Cs6Sn2BiSb5 (P1)

This crystal was modelled from Cs3PbSb3 (Cm; itself a constructed crystal) by replacing Pb by Sn, then replacing 16.7% of the Sb by Bi in an ordered pattern.

Method
We optimised the atoms and lattice with plane-wave r2SCAN in VASP. For comparison we relaxed it with PBEsol (VASP) and the machine-learned potential PET-MAD-S 1.6.

Computing times, on virtual CPUs of a shared Intel Xeon server
Method | k-points | One run
r2SCAN (VASP) | 5×5×4 | 6.7 min on 16 CPUs
PBEsol (VASP) | 5×5×4 | 3.9 min on 12 CPUs
PET-MAD-S 1.6 | n/a | under 1 s on 1 CPU
One run is the wall time to compute the 14-atom cell from scratch, at fixed geometry with those k-points, plus any analysis of its bands, orbitals and charges, which differs between methods.

Structure
The crystal is triclinic (P1). Its primitive cell in extended XYZ format, in Å:
14
Lattice="-0.8788 -4.4513 7.5532 0.8786 -4.4515 -7.5534 9.5867 2.2259 -0.1207" pbc="T T T"
Bi 4.857 -4.452 -5.681
Sb 3.936 -4.452 1.835
Sb 3.136 -6.637 0.117
Sb 3.125 -2.266 0.12
Sb 8.291 -2.224 -3.955
Sb 7.403 -2.226 3.605
Cs 9.505 -6.662 -0.156
Cs 9.473 -2.241 -0.175
Cs 5.799 -4.448 -1.868
Cs 5.772 -0.003 -1.912
Cs 1.98 -2.209 -3.823
Cs 1.112 -2.243 3.732
Sn 7.001 0 1.79
Sn 6.908 -4.45 1.797

Properties
Property | r2SCAN | PBEsol | PET-MAD-S 1.6
Formation energy (eV/atom) | −0.505 | −0.388 | −0.528
Volume per atom (Å³) | 45.98 | 43.90 | 45.63
Bulk modulus (GPa) | n/a | n/a | 16

It has no band gap in r2SCAN.

Stability
At 0 K, PET-MAD-S 1.6 finds no imaginary vibration in a supercell of 56 atoms. Its r2SCAN energy of mixing from Cs3SnSb3 and Cs3SnBi3 in the Cm structure is −3 meV/atom.